Relaxed structures from a DFT study of an ordered monolayer of the thiol C11H25NS (R-SH → RS* + H*, R = 11-aminoundecyl, H* on a surface anion) on bare Cu2O(111)

They can include metastable forms, forms that only their symmetry keeps from distorting, and reference structures, such as a clean host or a free molecule. Many lattices were held, and may come from another functional. Learned potentials proposed many of the starting structures, and made any amorphous part.

A slab (33 C, 32 Cu, 75 H, 3 N, 16 O and 3 S atoms), relaxed in rev-vdW-DF2 with the first 24 atoms held:
162
Lattice="0 10.3618 0 -5.9824 0 0 0 0 42" pbc="T T F"
O -2.482 1.739 1
O -5.474 6.92 1
Cu -1.04 2.603 1.627
Cu -4.031 7.784 1.627
Cu -2.604 0.077 1.687
Cu -3.858 2.662 1.716
Cu -5.595 5.258 1.687
Cu -0.867 7.843 1.716
O -5.477 3.472 2.111
O -2.486 8.653 2.111
Cu -2.011 4.684 2.224
Cu -5.002 9.865 2.224
O -0.15 0.395 3.472
O -3.141 5.576 3.472
Cu -5.933 3.676 3.914
Cu -2.941 8.857 3.914
Cu -4.649 1.229 4.211
Cu -1.657 1.218 4.158
Cu -4.649 6.399 4.158
Cu -1.658 6.41 4.211
Cu -3.211 3.872 4.253
Cu -0.219 9.053 4.253
O -3.14 2.11 4.836
O -0.149 7.291 4.836
O -0.247 3.852 5.761
O -3.228 9.019 5.768
Cu -4.697 4.697 6.449
Cu -1.77 4.713 6.44
Cu -0.224 2.119 6.506
Cu -3.255 7.296 6.468
Cu -4.713 9.872 6.509
Cu -1.733 9.895 6.472
Cu -3.204 2.04 6.695
Cu -0.26 7.254 6.692
O -0.234 0.364 7.208
O -3.234 5.601 7.219
O -3.259 1.999 8.563
O -0.377 7.19 8.56
Cu -4.823 3.121 8.705
Cu -1.76 3.118 8.723
Cu -3.1 0.151 8.82
H -0.372 5.141 8.828
H -1.177 7.708 8.832
Cu -5.978 0.802 9.02
Cu -4.704 7.995 8.998
Cu -3.433 5.293 9.064
O -0.331 4.222 9.187
O -2.969 8.693 9.324
H -2.731 8.585 10.273
Cu -0.34 9.666 11.046
S -5.889 1.417 11.096
S -3.811 4.693 11.096
H -3.539 1.976 11.298
Cu -4.94 6.522 11.289
H -1.462 5.236 11.454
H -3.788 0.23 11.559
C -4.178 1.234 11.801
H -1.84 3.536 11.751
C -2.181 4.568 11.944
S -0.683 7.731 11.88
C -4.224 1.458 13.308
C -2.261 4.843 13.438
H -2.082 1.769 13.479
H -4.536 2.5 13.506
H -0.127 5.162 13.603
H -2.563 5.897 13.597
H -4.391 8.765 13.601
C -0.473 8.121 13.679
H -2.605 0.116 13.801
H -5.002 0.809 13.755
H -0.903 9.122 13.843
H -0.634 3.511 13.939
H -3.051 4.221 13.902
C -2.875 1.177 13.974
H -4.61 7.049 13.976
C -0.913 4.568 14.111
H -1.097 7.396 14.226
C -5.018 8.058 14.177
C -2.874 1.466 15.476
H -0.735 1.756 15.626
H -3.147 2.526 15.642
C -0.891 4.861 15.61
H -4.74 5.212 15.703
C -4.928 8.366 15.674
H -2.796 8.747 15.726
H -1.192 5.912 15.791
H -5.231 9.415 15.852
H -1.269 0.115 16.004
H -3.665 0.868 15.971
C -1.528 1.183 16.144
H -5.218 3.557 16.092
H -1.652 4.242 16.123
H -3.246 7.076 16.097
C -5.503 4.616 16.242
H -5.662 7.74 16.219
C -3.54 8.13 16.267
C -1.499 1.514 17.637
C -5.449 4.95 17.732
H -5.341 1.811 17.764
H -1.764 2.58 17.781
H -3.306 5.252 17.84
C -3.474 8.442 17.762
H -1.336 8.759 17.849
H -5.713 6.016 17.879
H -3.747 9.503 17.925
H -5.867 0.171 18.162
H -2.284 0.934 18.159
H -3.827 3.609 18.235
H -1.838 7.107 18.23
C -0.145 1.239 18.294
H -0.245 4.371 18.266
H -4.243 7.847 18.292
C -4.088 4.676 18.373
C -2.106 8.171 18.385
C -0.107 1.586 19.783
H -3.952 1.9 19.902
H -0.373 2.652 19.919
C -4.053 5.022 19.861
C -2.043 8.494 19.879
H -5.89 8.826 19.945
H -1.916 5.335 20.031
H -4.312 6.091 19.989
H -2.319 9.555 20.035
H -4.463 0.254 20.292
H -0.887 1.008 20.315
H -0.395 7.169 20.313
C -4.731 1.319 20.433
H -2.435 3.689 20.412
H -4.847 4.457 20.386
H -2.805 7.898 20.416
C -2.709 4.753 20.541
C -0.667 8.229 20.487
C -4.691 1.658 21.924
H -2.554 2.006 22.033
C -2.73 5.116 22.026
C -0.568 8.525 21.985
H -4.422 8.907 22.02
H -4.965 2.721 22.072
H -3.057 6.166 22.137
H -0.625 5.55 22.182
H -0.841 9.581 22.174
H -4.858 7.212 22.27
H -3.033 0.347 22.386
H -5.454 1.066 22.465
H -1.311 7.914 22.532
C -5.149 8.244 22.529
C -3.318 1.403 22.555
H -3.496 4.512 22.551
H -1.045 3.924 22.731
C -1.386 4.975 22.745
N -3.2 1.678 23.991
C -5.016 8.41 24.039
N -1.394 5.439 24.14
H -3.037 9.011 24.143
H -3.407 2.664 24.178
H -2.03 6.242 24.238
H -5.434 9.397 24.339
H -3.898 1.14 24.514
H -5.622 7.636 24.538
N -3.612 8.224 24.458
H -1.752 4.708 24.758
H -3.546 8.213 25.479

A slab (33 C, 32 Cu, 75 H, 3 N, 16 O and 3 S atoms), relaxed in rev-vdW-DF2 with the first 24 atoms held:
162
Lattice="0 10.3618 0 -5.9824 0 0 0 0 42" pbc="T T F"
O -2.482 1.739 1
O -5.474 6.92 1
Cu -1.04 2.603 1.627
Cu -4.031 7.784 1.627
Cu -2.604 0.077 1.687
Cu -3.858 2.662 1.716
Cu -5.595 5.258 1.687
Cu -0.867 7.843 1.716
O -5.477 3.472 2.111
O -2.486 8.653 2.111
Cu -2.011 4.684 2.224
Cu -5.002 9.865 2.224
O -0.15 0.395 3.472
O -3.141 5.576 3.472
Cu -5.933 3.676 3.914
Cu -2.941 8.857 3.914
Cu -4.649 1.229 4.211
Cu -1.657 1.218 4.158
Cu -4.649 6.399 4.158
Cu -1.658 6.41 4.211
Cu -3.211 3.872 4.253
Cu -0.219 9.053 4.253
O -3.14 2.11 4.836
O -0.149 7.291 4.836
O -0.242 3.916 5.759
O -3.225 8.95 5.776
Cu -1.74 9.884 6.409
Cu -0.217 2.173 6.456
Cu -4.687 4.706 6.501
Cu -1.767 4.732 6.492
Cu -3.244 7.238 6.519
Cu -4.691 9.861 6.48
Cu -3.178 2.102 6.696
Cu -0.185 7.256 6.69
O -0.234 0.393 7.07
O -3.233 5.564 7.331
O -3.192 2.095 8.561
O -0.215 7.254 8.557
Cu -2.999 0.253 8.802
Cu -4.752 3.164 8.791
Cu -1.686 3.19 8.776
H -1.007 7.78 8.835
Cu -0.156 0.773 8.894
Cu -4.53 8.104 8.908
H -0.256 5.177 9.017
Cu -3.322 5.368 9.219
O -2.784 8.794 9.245
O -0.232 4.237 9.32
H -2.552 8.687 10.197
S -5.567 1.25 10.892
Cu -5.69 9.446 10.927
Cu -4.606 7.005 11.228
H -1.4 2.774 11.313
S -3.117 5.419 11.366
H -2.979 1.018 11.596
H -5.302 4.359 11.67
S -0.602 7.682 11.82
C -1.011 1.903 11.869
H -3.966 3.27 12.109
C -4.341 4.302 12.205
C -2.128 0.949 12.296
H -1.783 10.262 12.258
H -0.509 2.292 12.764
C -0.6 8.094 13.63
H -4.662 0.732 13.695
C -2.565 1.291 13.726
C -4.485 4.722 13.669
H -4.657 5.814 13.711
H -0.665 9.189 13.744
H -2.792 2.373 13.792
H -0.589 4.212 13.818
H -2.708 7.661 13.766
H -5.623 7.773 14.067
H -3.533 4.544 14.207
H -1.67 6.311 14.212
H -3.58 9.78 14.161
C -3.752 0.506 14.284
H -5.477 2.916 14.338
C -1.778 7.406 14.31
H -1.694 1.137 14.395
C -5.636 4.011 14.378
H -0.116 0.409 15.85
C -3.977 0.839 15.76
C -5.833 4.416 15.837
C -1.917 7.798 15.781
H -4.088 1.936 15.871
H -1.965 3.96 15.898
H -5.966 5.512 15.908
H -4.03 7.355 15.902
H -2.026 8.896 15.863
H -3.062 0.581 16.33
H -0.985 7.547 16.326
H -5.069 9.413 16.319
C -5.176 0.15 16.408
H -0.926 2.614 16.369
H -4.917 4.183 16.416
H -2.987 6.016 16.386
C -1.05 3.71 16.473
C -3.103 7.114 16.461
C -5.346 0.532 17.879
C -1.265 4.056 17.944
C -3.28 7.508 17.927
H -1.481 0.103 18.015
H -5.452 1.631 17.962
H -3.381 3.6 18.002
H -5.389 7.038 18.032
H -3.405 8.606 18.001
H -1.392 5.151 18.053
H -4.417 0.282 18.428
H -2.342 2.246 18.449
H -0.35 3.804 18.517
H -4.332 5.715 18.527
H -2.352 7.274 18.485
H -0.442 9.115 18.476
C -2.464 3.34 18.567
C -4.463 6.812 18.599
C -0.549 10.213 18.56
C -0.707 0.236 20.031
C -2.662 3.68 20.043
H -0.844 1.331 20.115
H -4.778 3.248 20.132
C -4.66 7.202 20.063
H -4.809 8.297 20.134
H -2.778 4.775 20.156
H -0.783 6.709 20.152
H -2.805 10.089 20.171
H -5.746 0.011 20.569
H -3.751 1.883 20.579
H -1.742 3.421 20.603
H -5.694 5.389 20.621
H -3.736 6.989 20.634
H -1.717 8.779 20.645
C -3.858 2.98 20.689
C -5.839 6.483 20.718
C -1.863 9.872 20.716
H -0.184 3.057 22.162
C -4.03 3.347 22.163
C -0.065 6.83 22.192
C -2.039 10.251 22.182
H -2.235 0.98 22.257
H -4.055 4.449 22.267
H -2.179 6.343 22.267
H -0.225 7.92 22.299
H -3.959 9.494 22.292
H -3.146 3.018 22.742
H -1.102 4.992 22.653
H -1.092 10.069 22.725
H -5.272 1.667 22.778
C -5.301 2.772 22.791
C -1.248 6.078 22.801
H -5.121 6.601 22.757
N -3.074 9.413 22.801
H -3.256 9.7 23.765
N -5.572 3.207 24.171
H -5.296 4.19 24.273
C -1.451 6.343 24.289
H -1.844 7.366 24.421
H -4.969 2.696 24.82
H -2.021 4.452 24.822
N -2.431 5.394 24.844
H -0.465 6.302 24.803
H -2.612 5.607 25.828

A slab (32 Cu and 16 O atoms), relaxed in rev-vdW-DF2 with the first 24 atoms held:
48
Lattice="0 10.3618 0 -5.9824 0 0 0 0 42" pbc="T T F"
O -2.482 1.739 1
O -5.474 6.92 1
Cu -1.04 2.603 1.627
Cu -4.031 7.784 1.627
Cu -2.604 0.077 1.687
Cu -3.858 2.662 1.716
Cu -5.595 5.258 1.687
Cu -0.867 7.843 1.716
O -5.477 3.472 2.111
O -2.486 8.653 2.111
Cu -2.011 4.684 2.224
Cu -5.002 9.865 2.224
O -0.15 0.395 3.472
O -3.141 5.576 3.472
Cu -5.933 3.676 3.914
Cu -2.941 8.857 3.914
Cu -4.649 1.229 4.211
Cu -1.657 1.218 4.158
Cu -4.649 6.399 4.158
Cu -1.658 6.41 4.211
Cu -3.211 3.872 4.253
Cu -0.219 9.053 4.253
O -3.14 2.11 4.836
O -0.149 7.291 4.836
O -0.277 3.873 5.751
O -3.286 9.038 5.752
Cu -0.246 2.103 6.357
Cu -4.712 4.743 6.361
Cu -1.761 9.878 6.433
Cu -1.77 4.72 6.487
Cu -3.273 7.325 6.504
Cu -4.759 9.915 6.497
Cu -3.457 2.199 6.697
Cu -0.349 7.33 6.685
O -0.288 0.403 7.168
O -3.248 5.595 7.206
Cu -1.381 1.259 8.476
O -4.017 2.399 8.51
O -0.597 7.446 8.537
Cu -4.396 5.606 8.738
Cu -2.124 8.434 8.931
Cu -3.733 0.611 8.974
Cu -4.962 8.267 8.951
Cu -5.579 3.268 9.073
Cu -2.508 3.283 9.145
Cu -0.793 5.713 9.152
O -3.587 9.274 9.598
O -1.042 4.066 9.876

A slab (11 C, 16 Cu, 25 H, 1 N, 8 O and 1 S atoms), relaxed in rev-vdW-DF2 with the first 12 atoms held:
62
Lattice="2.9912 -5.1809 0 2.9912 5.1809 0 0 0 42" pbc="T T F"
O 3.5 1.739 1
Cu 1.951 -2.578 1.627
Cu 3.378 0.077 1.687
Cu 2.124 2.662 1.716
O 3.496 -1.709 2.111
Cu 0.98 -0.497 2.224
O 2.842 -4.786 3.472
Cu 3.041 -1.505 3.914
Cu 1.334 1.229 4.211
Cu 4.325 1.218 4.158
Cu 2.772 3.872 4.253
O 2.842 2.11 4.836
O 2.736 -1.351 5.766
Cu 1.255 -0.455 6.448
Cu 2.757 -3.078 6.469
Cu 4.208 -0.476 6.52
Cu 2.805 2.219 6.694
O 5.737 0.374 7.174
O 2.659 2.363 8.539
Cu 2.456 0.481 8.739
Cu 3.997 -2.046 8.861
Cu 2.827 -4.626 9.045
O 2.4 -1.256 9.515
Cu 4.03 2.064 9.84
H 2.519 -1.081 10.474
S 2.538 -4.048 11.125
H 4.531 -1.09 11.189
C 4.846 -0.371 11.964
H 0.826 -1.214 12.283
H 3.959 -0.062 12.541
H 2.171 2.143 12.651
C 2.899 4.167 12.87
C 2.394 2.854 13.472
H 0.194 -0.307 13.671
H 4.34 2.024 13.93
H 4.419 -2.15 13.985
H 2.608 0.202 14.263
C 3.381 2.219 14.452
C 2.854 0.922 15.069
H 3.615 2.94 15.259
H 4.79 0.071 15.543
H 1.896 1.129 15.586
H 3.083 -1.755 15.836
C 3.825 0.268 16.052
C 3.294 -1.035 16.651
H 4.055 0.981 16.867
H 2.318 -0.842 17.14
H 2.231 3.311 17.166
H 3.489 -3.689 17.435
C 4.248 -1.678 17.658
C 3.72 -2.983 18.257
H 4.463 -0.956 18.47
H 2.673 1.358 18.72
H 2.759 -2.79 18.774
H 0.934 -0.465 18.93
C 1.705 1.534 19.23
C 1.182 0.201 19.778
H 1.923 2.217 20.074
H 2.987 -0.687 20.223
H 0.234 0.375 20.318
N 2.08 -0.535 20.674
H 2.266 0.01 21.52

A slab (11 C, 16 Cu, 25 H, 1 N, 8 O and 1 S atoms), relaxed in rev-vdW-DF2 with the first 12 atoms held:
62
Lattice="2.9912 -5.1809 0 2.9912 5.1809 0 0 0 42" pbc="T T F"
O 3.5 1.739 1
Cu 1.951 -2.578 1.627
Cu 3.378 0.077 1.687
Cu 2.124 2.662 1.716
O 3.496 -1.709 2.111
Cu 0.98 -0.497 2.224
O 2.842 -4.786 3.472
Cu 3.041 -1.505 3.914
Cu 1.334 1.229 4.211
Cu 4.325 1.218 4.158
Cu 2.772 3.872 4.253
O 2.842 2.11 4.836
O 2.755 -1.323 5.771
Cu 2.737 -3.038 6.513
Cu 1.246 -0.475 6.456
Cu 4.261 -0.469 6.478
Cu 2.681 2.029 6.688
O 2.766 -4.779 7.187
O 2.445 2.034 8.529
Cu 3.934 3.159 8.807
Cu 3.919 -2.157 8.895
Cu 5.717 0.439 9.075
O 2.455 -1.139 9.534
Cu 3.383 0.895 9.759
H 2.401 -1.278 10.505
S 4.979 0.174 11.098
H 1.444 1.99 11.688
H 1.978 -2.665 11.774
C 2.374 -3.593 12.221
C 3.843 -3.446 12.59
H 1.243 0.766 12.959
H 4.763 1.398 13.125
H 3.082 3.315 13.236
H 3.616 -1.407 13.268
C 4.015 -2.364 13.66
C 2.466 3.034 14.112
H 3.392 -2.622 14.538
H 2.879 2.079 14.497
H 1.682 -0.592 14.844
H 5.181 -0.114 14.796
C 2.588 4.11 15.191
C 1.022 -0.851 15.696
H 4.926 -1.335 16.045
H 1.416 -1.803 16.104
H 3.214 0.704 16.449
H 0.741 1.192 16.351
C 1.123 0.238 16.765
C 2.542 0.451 17.292
H 0.453 -0.015 17.61
H 2.924 -0.504 17.704
H 2.265 2.493 17.943
H 4.736 1.977 18.031
C 2.641 1.539 18.364
C 4.066 1.739 18.881
H 1.97 1.29 19.208
H 4.447 0.797 19.318
H 3.771 3.787 19.507
H 3.189 -1.911 19.631
C 4.183 2.843 19.928
N 2.58 -2.217 20.395
H 3.555 2.588 20.8
H 2.657 -1.513 21.133

A slab (11 C, 16 Cu, 25 H, 1 N, 8 O and 1 S atoms), relaxed in rev-vdW-DF2 with the first 12 atoms held:
62
Lattice="2.9912 -5.1809 0 2.9912 5.1809 0 0 0 42" pbc="T T F"
O 3.5 1.739 1
Cu 1.951 -2.578 1.627
Cu 3.378 0.077 1.687
Cu 2.124 2.662 1.716
O 3.496 -1.709 2.111
Cu 0.98 -0.497 2.224
O 2.842 -4.786 3.472
Cu 3.041 -1.505 3.914
Cu 1.334 1.229 4.211
Cu 4.325 1.218 4.158
Cu 2.772 3.872 4.253
O 2.842 2.11 4.836
O 2.778 -1.318 5.773
Cu 2.809 -3.031 6.527
Cu 1.287 -0.458 6.491
Cu 4.291 -0.478 6.472
Cu 2.913 2.078 6.691
O 2.776 -4.779 7.193
O 3.071 2.132 8.532
Cu 4.567 -1.955 8.847
Cu 1.598 -2.043 8.884
Cu 2.86 -4.582 9.062
O 3.07 -1.095 9.661
Cu 2.236 0.896 9.806
H 3.093 -1.438 10.583
S 3.468 -4.173 11.105
H 3.156 3.789 11.439
H 3.97 -0.078 11.913
C 3.081 4.669 12.099
C 4.678 -0.38 12.711
H 0.863 -0.595 12.884
H 4.349 -1.374 13.075
H 2.614 1.372 13.391
H 2.104 -3.601 13.523
C 4.597 0.645 13.845
C 3.163 0.967 14.265
H 2.64 0.031 14.549
H 5.171 0.273 14.717
H 4.108 -2.426 14.982
H 3.622 2.89 15.146
C 3.084 1.96 15.424
C 1.655 2.308 15.841
H 1.106 1.377 16.083
H 3.63 1.549 16.297
H 2.637 -1.084 16.567
H 5.145 -0.997 16.801
C 4.576 -1.919 17.034
C 3.148 -1.55 17.433
H 2.586 -2.472 17.672
H 2.1 2.801 17.9
H 1.198 0.34 18.085
H 3.69 0.295 18.438
C 3.072 -0.604 18.632
C 1.64 -0.179 18.955
H 1.023 -1.083 19.125
H 3.515 -1.113 19.511
H 2.183 1.617 20.027
C 1.531 0.735 20.17
N 3.141 -3.964 20.329
H 5.484 0.426 20.375
H 1.918 0.195 21.062
H 3.032 -3.439 21.199

A slab (16 Cu and 8 O atoms), relaxed in rev-vdW-DF2 with the first 12 atoms held:
24
Lattice="2.9912 -5.1809 0 2.9912 5.1809 0 0 0 42" pbc="T T F"
O 3.5 1.739 1
Cu 1.951 -2.578 1.627
Cu 3.378 0.077 1.687
Cu 2.124 2.662 1.716
O 3.496 -1.709 2.111
Cu 0.98 -0.497 2.224
O 2.842 -4.786 3.472
Cu 3.041 -1.505 3.914
Cu 1.334 1.229 4.211
Cu 4.325 1.218 4.158
Cu 2.772 3.872 4.253
O 2.842 2.11 4.836
O 2.809 -1.317 5.766
Cu 2.796 -3.079 6.393
Cu 1.317 -0.435 6.444
Cu 4.298 -0.456 6.499
Cu 3.003 2.241 6.696
O 2.812 -4.787 7.186
O 3.309 2.479 8.539
Cu 3.7 -3.938 8.646
Cu 1.922 -1.887 9.041
Cu 4.759 -1.831 9.102
Cu 3.19 0.695 9.053
O 3.313 -0.969 9.779
